Relaxed surfaces of Nb5Si4 (P41212)

Miller indices refer to the conventional cell with roughly a = 6.8 Å, c = 12.5 Å. A slab's termination, or an adsorbate's site, needn't be the most stable one. Unless it was free, the lattice is the bulk crystal's, which may come from another functional.

A (110) slab (40 Nb and 32 Si atoms), relaxed in r2SCAN:
72
Lattice="9.5622 0 0 0 12.44 0 0 0 22.8895" pbc="T T F"
Si 8.436 3.938 7.265
Si 4.281 4.13 7.287
Si 5.281 8.31 7.287
Si 1.126 8.502 7.265
Nb 0 6.22 7.532
Si 6.457 0.773 7.766
Nb 1.621 3.537 7.827
Nb 6.425 5.826 7.775
Nb 3.137 6.614 7.775
Nb 7.941 8.903 7.827
Si 3.105 11.667 7.766
Nb 4.109 1.61 8.277
Nb 5.453 10.83 8.277
Nb 8.808 1.638 8.401
Nb 0.754 10.802 8.401
Si 1.646 0.94 8.457
Si 7.916 11.5 8.457
Nb 6.398 3.133 8.935
Nb 3.164 9.307 8.935
Si 1.641 5.359 9.52
Si 7.921 7.081 9.52
Nb 4.061 4.649 9.822
Nb 8.819 4.675 9.803
Nb 0.743 7.765 9.803
Nb 5.502 7.791 9.822
Si 6.421 5.396 10.381
Si 3.141 7.044 10.381
Nb 0 0 10.599
Nb 6.417 0.358 10.632
Nb 1.613 2.722 10.642
Nb 7.95 9.718 10.642
Nb 3.145 12.082 10.632
Si 4.434 2.138 10.665
Si 8.294 2.327 10.721
Si 1.268 10.113 10.721
Si 5.129 10.302 10.665
Nb 6.394 3.498 12.248
Si 3.513 3.893 12.169
Si 9.215 4.082 12.224
Si 0.348 8.358 12.224
Si 6.049 8.547 12.169
Nb 3.168 8.942 12.248
Nb 1.636 5.862 12.258
Nb 4.781 6.22 12.29
Nb 7.926 6.578 12.258
Si 1.64 0.824 12.509
Si 7.922 11.616 12.509
Nb 4.038 1.545 13.087
Nb 8.842 1.571 13.067
Nb 0.72 10.869 13.067
Nb 5.524 10.895 13.087
Si 6.423 0.861 13.369
Si 3.14 11.579 13.369
Nb 1.617 3.087 13.954
Nb 7.945 9.353 13.954
Si 6.427 5.28 14.432
Si 3.135 7.16 14.432
Nb 4.027 4.582 14.488
Nb 5.535 7.858 14.488
Nb 8.891 4.61 14.613
Nb 0.672 7.83 14.613
Nb 1.644 0.394 15.115
Nb 6.402 2.683 15.062
Si 1.676 5.447 15.123
Si 7.886 6.993 15.123
Nb 3.16 9.757 15.062
Nb 7.918 12.046 15.115
Nb 4.781 0 15.357
Si 9.062 2.09 15.602
Si 3.655 2.282 15.624
Si 5.907 10.158 15.624
Si 0.5 10.35 15.602

A (110) slab with O added as an adsorbate (40 Nb, 1 O and 32 Si atoms), relaxed in r2SCAN with the first 36 atoms held:
73
Lattice="9.5622 0 0 0 12.44 0 0 0 22.8895" pbc="T T F"
Si 8.436 3.938 6.015
Si 4.281 4.13 6.037
Si 5.281 8.31 6.037
Si 1.126 8.502 6.015
Nb 0 6.22 6.282
Si 6.457 0.773 6.516
Nb 6.425 5.826 6.525
Nb 3.137 6.614 6.525
Si 3.105 11.667 6.516
Nb 1.621 3.537 6.577
Nb 7.941 8.903 6.577
Nb 4.109 1.61 7.027
Nb 5.453 10.83 7.027
Si 1.646 0.94 7.207
Nb 8.808 1.638 7.151
Nb 0.754 10.802 7.151
Si 7.916 11.5 7.207
Nb 6.398 3.133 7.685
Nb 3.164 9.307 7.685
Si 1.641 5.359 8.27
Si 7.921 7.081 8.27
Nb 4.061 4.649 8.572
Nb 8.819 4.675 8.553
Nb 0.743 7.765 8.553
Nb 5.502 7.791 8.572
Si 6.421 5.396 9.131
Si 3.141 7.044 9.131
Nb 0 0 9.349
Nb 6.417 0.358 9.382
Si 4.434 2.138 9.415
Nb 1.613 2.722 9.392
Nb 7.95 9.718 9.392
Si 5.129 10.302 9.415
Nb 3.145 12.082 9.382
Si 8.294 2.327 9.471
Si 1.268 10.113 9.471
Si 3.517 3.881 10.922
Si 6.037 8.542 10.915
Nb 6.4 3.488 11.008
Si 9.218 4.082 10.976
Nb 1.641 5.846 10.988
Nb 4.781 6.213 11.041
Nb 7.927 6.58 11.001
Si 0.353 8.353 10.968
Nb 3.175 8.937 10.969
Si 1.63 0.828 11.289
Si 7.923 11.63 11.255
Nb 4.039 1.523 11.84
Nb 8.831 1.581 11.818
Nb 0.722 10.866 11.833
Nb 5.532 10.889 11.84
Si 3.144 11.522 12.019
Si 6.414 0.847 12.145
Nb 1.624 3.077 12.716
Nb 7.939 9.344 12.654
Nb 4.038 4.606 13.228
Si 6.435 5.286 13.186
Si 3.132 7.197 13.189
Nb 5.53 7.871 13.246
Nb 8.897 4.603 13.368
Nb 0.667 7.836 13.361
Nb 6.434 2.685 13.82
Si 1.684 5.461 13.85
Nb 1.719 0.307 13.926
Si 7.883 6.999 13.866
Nb 3.079 9.862 13.902
Nb 7.931 12.059 13.864
Nb 4.703 12.399 14.156
Si 3.72 2.338 14.342
Si 0.331 10.257 14.346
Si 9.126 2.075 14.353
Si 6.003 10.155 14.353
O 3.075 11.598 15.072

A (110) slab (40 Nb and 32 Si atoms), relaxed in HSE06+D4 with the first 36 atoms held:
72
Lattice="9.5622 0 0 0 12.44 0 0 0 22.8895" pbc="T T F"
Si 8.436 3.938 6.015
Si 4.281 4.13 6.037
Si 5.281 8.31 6.037
Si 1.126 8.502 6.015
Nb 0 6.22 6.282
Si 6.457 0.773 6.516
Nb 6.425 5.826 6.525
Nb 3.137 6.614 6.525
Si 3.105 11.667 6.516
Nb 1.621 3.537 6.577
Nb 7.941 8.903 6.577
Nb 4.109 1.61 7.027
Nb 5.453 10.83 7.027
Si 1.646 0.94 7.207
Nb 8.808 1.638 7.151
Nb 0.754 10.802 7.151
Si 7.916 11.5 7.207
Nb 6.398 3.133 7.685
Nb 3.164 9.307 7.685
Si 1.641 5.359 8.27
Si 7.921 7.081 8.27
Nb 4.061 4.649 8.572
Nb 8.819 4.675 8.553
Nb 0.743 7.765 8.553
Nb 5.502 7.791 8.572
Si 6.421 5.396 9.131
Si 3.141 7.044 9.131
Nb 0 0 9.349
Nb 6.417 0.358 9.382
Si 4.434 2.138 9.415
Nb 1.613 2.722 9.392
Nb 7.95 9.718 9.392
Si 5.129 10.302 9.415
Nb 3.145 12.082 9.382
Si 8.294 2.327 9.471
Si 1.268 10.113 9.471
Si 3.51 3.894 10.894
Si 9.226 4.077 10.947
Si 0.337 8.363 10.947
Si 6.052 8.546 10.894
Nb 6.398 3.484 10.978
Nb 1.626 5.878 10.972
Nb 4.781 6.22 11.015
Nb 7.937 6.562 10.972
Nb 3.164 8.956 10.978
Si 1.638 0.834 11.228
Si 7.924 11.606 11.228
Nb 4.04 1.532 11.796
Nb 8.842 1.557 11.777
Nb 0.72 10.883 11.777
Nb 5.522 10.908 11.796
Si 6.426 0.864 12.077
Si 3.136 11.576 12.077
Nb 1.619 3.091 12.66
Nb 7.944 9.349 12.66
Si 6.426 5.286 13.111
Si 3.137 7.154 13.111
Nb 4.025 4.576 13.188
Nb 5.537 7.864 13.188
Nb 8.891 4.614 13.312
Nb 0.671 7.826 13.312
Nb 6.407 2.702 13.732
Nb 3.155 9.738 13.732
Nb 1.65 0.401 13.81
Si 1.678 5.446 13.805
Si 7.884 6.994 13.805
Nb 7.912 12.039 13.81
Nb 4.781 0 14.035
Si 9.067 2.097 14.281
Si 3.668 2.283 14.305
Si 5.894 10.158 14.305
Si 0.496 10.343 14.281

A (110) slab with O added as an adsorbate (40 Nb, 1 O and 32 Si atoms), relaxed in HSE06+D4 with the first 36 atoms held:
73
Lattice="9.5622 0 0 0 12.44 0 0 0 22.8895" pbc="T T F"
Si 8.436 3.938 6.015
Si 4.281 4.13 6.037
Si 5.281 8.31 6.037
Si 1.126 8.502 6.015
Nb 0 6.22 6.282
Si 6.457 0.773 6.516
Nb 6.425 5.826 6.525
Nb 3.137 6.614 6.525
Si 3.105 11.667 6.516
Nb 1.621 3.537 6.577
Nb 7.941 8.903 6.577
Nb 4.109 1.61 7.027
Nb 5.453 10.83 7.027
Si 1.646 0.94 7.207
Nb 8.808 1.638 7.151
Nb 0.754 10.802 7.151
Si 7.916 11.5 7.207
Nb 6.398 3.133 7.685
Nb 3.164 9.307 7.685
Si 1.641 5.359 8.27
Si 7.921 7.081 8.27
Nb 4.061 4.649 8.572
Nb 8.819 4.675 8.553
Nb 0.743 7.765 8.553
Nb 5.502 7.791 8.572
Si 6.421 5.396 9.131
Si 3.141 7.044 9.131
Nb 0 0 9.349
Nb 6.417 0.358 9.382
Si 4.434 2.138 9.415
Nb 1.613 2.722 9.392
Nb 7.95 9.718 9.392
Si 5.129 10.302 9.415
Nb 3.145 12.082 9.382
Si 8.294 2.327 9.471
Si 1.268 10.113 9.471
Si 3.511 3.879 10.897
Si 0.343 8.356 10.94
Si 6.04 8.54 10.888
Nb 3.17 8.952 10.933
Nb 6.402 3.468 10.996
Si 9.224 4.077 10.95
Nb 1.631 5.847 10.953
Nb 4.779 6.211 11.017
Nb 7.936 6.567 10.965
Si 7.924 11.619 11.223
Si 1.625 0.837 11.262
Nb 4.037 1.508 11.798
Nb 8.824 1.57 11.778
Nb 0.721 10.879 11.794
Nb 5.532 10.894 11.802
Si 3.146 11.504 11.968
Si 6.409 0.847 12.098
Nb 7.938 9.341 12.613
Nb 1.62 3.077 12.683
Si 6.431 5.289 13.12
Si 3.132 7.199 13.113
Nb 4.032 4.596 13.175
Nb 5.532 7.877 13.194
Nb 8.896 4.605 13.317
Nb 0.665 7.838 13.307
Nb 6.431 2.697 13.741
Si 1.683 5.464 13.778
Si 7.884 7 13.804
Nb 3.058 9.851 13.836
Nb 7.925 12.057 13.806
Nb 1.722 0.304 13.862
Nb 4.685 12.39 14.075
Si 9.116 2.08 14.282
Si 3.726 2.333 14.277
Si 5.994 10.154 14.29
Si 0.327 10.25 14.279
O 3.069 11.591 14.983
